Relaxed point defects in V2Fe7 (P-3m1)

Each is one defect in a periodic cell, named by the atoms that it adds and removes. Nearby atoms may have rearranged, and its site needn't be the most stable one. Unless it was free, the lattice is the bulk crystal's, which may come from another functional.

One V vacancy (Fe63V17, net moment 121.4 μB), relaxed in r2SCAN:
80
Lattice="6.1197 -3.5332 -7.484 0 7.0664 -7.484 6.1197 3.5332 7.484" pbc="T T T"
Fe 6.12 3.551 -12.464
Fe 6.12 1.18 -11.614
Fe 4.095 4.718 -11.639
Fe 8.144 4.718 -11.639
Fe 6.12 3.53 -9.977
V 6.12 1.172 -9.095
V 4.084 4.716 -9.143
V 8.155 4.716 -9.143
Fe 6.12 -1.192 -8.306
Fe 4.074 2.365 -8.317
Fe 8.166 2.365 -8.317
Fe 2.039 5.891 -8.304
Fe 6.12 5.906 -8.317
Fe 10.2 5.891 -8.304
Fe 6.12 -3.524 -7.471
Fe 2.042 3.533 -7.482
Fe 6.12 3.484 -7.466
Fe 10.197 3.533 -7.482
Fe 4.152 0.029 -7.448
Fe 8.087 0.029 -7.448
Fe 4.09 4.703 -6.663
Fe 8.15 4.703 -6.663
Fe 6.12 -1.09 -5.833
V 4.124 2.328 -5.835
V 8.115 2.328 -5.835
V 2.041 5.888 -5.819
V 6.12 5.89 -5.825
V 10.198 5.888 -5.819
Fe 4.065 -0.002 -4.968
Fe 8.174 -0.002 -4.968
Fe 2.062 3.524 -4.983
Fe 6.12 3.544 -4.969
Fe 10.177 3.524 -4.983
Fe 4.078 7.069 -4.976
Fe 8.161 7.069 -4.976
Fe 6.12 1.16 -4.229
Fe 2.042 1.177 -4.149
Fe 10.197 1.177 -4.149
Fe 4.08 4.71 -4.149
Fe 8.16 4.71 -4.149
Fe 6.12 8.246 -4.15
Fe 6.12 -1.167 -3.355
Fe 4.088 2.35 -3.338
Fe 8.151 2.35 -3.338
Fe 2.037 5.888 -3.333
Fe 6.12 5.887 -3.333
Fe 10.203 5.888 -3.333
Fe 4.08 0.004 -2.503
Fe 8.159 0.004 -2.503
Fe 2.04 3.532 -2.497
Fe 6.12 3.529 -2.506
Fe 10.199 3.532 -2.497
Fe 4.075 7.067 -2.503
Fe 8.164 7.067 -2.503
V 2.04 1.184 -1.659
V 6.12 1.178 -1.659
V 10.199 1.184 -1.659
V 4.076 4.706 -1.657
V 8.163 4.706 -1.657
V 6.12 8.246 -1.659
Fe 4.083 2.352 -0.827
Fe 8.156 2.352 -0.827
Fe 6.12 5.889 -0.822
Fe 4.069 0.005 0.008
Fe 8.17 0.005 0.008
Fe 6.12 3.534 0.004
Fe 2.01 1.206 0.833
Fe 6.12 1.18 0.821
Fe 10.229 1.206 0.833
Fe 4.068 4.709 0.82
Fe 8.171 4.709 0.82
Fe 6.12 8.243 0.833
V 4.075 2.356 1.66
V 8.164 2.356 1.66
V 6.12 5.887 1.664
Fe 6.12 3.531 2.504
Fe 4.079 2.36 4.152
Fe 8.16 2.36 4.152
Fe 6.12 5.892 4.152
Fe 6.12 3.537 4.98

One Fe vacancy (Fe62V18, net moment 116.7 μB), relaxed in r2SCAN:
80
Lattice="6.1197 -3.5332 -7.484 0 7.0664 -7.484 6.1197 3.5332 7.484" pbc="T T T"
Fe 6.12 3.535 -12.461
Fe 6.12 1.181 -11.632
Fe 4.09 4.717 -11.628
Fe 8.149 4.717 -11.628
Fe 6.12 3.527 -9.997
V 6.12 1.181 -9.141
V 4.122 4.735 -9.129
V 8.118 4.735 -9.129
Fe 6.12 -1.178 -8.306
Fe 4.091 2.366 -8.303
Fe 8.149 2.366 -8.303
Fe 2.055 5.893 -8.303
Fe 10.185 5.893 -8.303
Fe 2.04 3.533 -7.483
Fe 6.12 3.593 -7.504
Fe 4.132 7.036 -7.504
Fe 8.108 7.036 -7.504
Fe 6.12 1.168 -6.653
Fe 4.073 4.707 -6.65
Fe 8.167 4.707 -6.65
V 6.12 5.889 -5.873
V 6.12 -1.178 -5.824
V 4.086 2.354 -5.823
V 8.154 2.354 -5.823
V 2.042 5.894 -5.823
V 10.197 5.894 -5.823
Fe 4.081 -0.001 -4.977
Fe 8.158 -0.001 -4.977
Fe 2.043 3.535 -4.981
Fe 6.12 3.533 -4.987
Fe 10.196 3.535 -4.981
Fe 4.08 7.066 -4.987
Fe 8.16 7.066 -4.987
Fe 2.043 1.176 -4.148
Fe 6.12 1.166 -4.144
Fe 10.197 1.176 -4.148
Fe 4.082 4.712 -4.148
Fe 8.157 4.712 -4.148
Fe 6.12 8.241 -4.148
Fe 6.12 5.889 -3.356
Fe 6.12 -1.178 -3.272
Fe 4.081 2.356 -3.333
Fe 8.159 2.356 -3.333
Fe 2.041 5.889 -3.333
Fe 10.199 5.889 -3.333
Fe 4.074 0.003 -2.513
Fe 8.165 0.003 -2.513
Fe 2.04 3.533 -2.502
Fe 6.12 3.509 -2.498
Fe 10.199 3.533 -2.502
Fe 4.059 7.078 -2.498
Fe 8.18 7.078 -2.498
V 2.043 1.176 -1.657
V 10.197 1.176 -1.657
V 4.079 4.711 -1.662
V 8.16 4.711 -1.662
V 6.12 8.245 -1.662
V 6.12 1.129 -1.645
Fe 4.084 2.341 -0.819
Fe 8.156 2.341 -0.819
Fe 6.12 5.889 -0.835
Fe 2.041 3.534 -0.003
Fe 6.12 3.533 0.001
Fe 10.198 3.534 -0.003
Fe 4.079 7.067 0.001
Fe 2.031 1.183 0.831
Fe 6.12 1.186 0.834
Fe 10.208 1.183 0.831
Fe 4.08 4.711 0.822
Fe 8.16 4.711 0.822
Fe 6.12 8.244 0.822
V 4.076 2.351 1.661
V 8.163 2.351 1.661
V 6.12 5.889 1.662
Fe 6.12 3.529 2.503
Fe 4.079 2.354 4.151
Fe 8.16 2.354 4.151
Fe 6.12 5.889 4.151
Fe 6.12 3.533 4.982
Fe 6.12 3.531 7.481
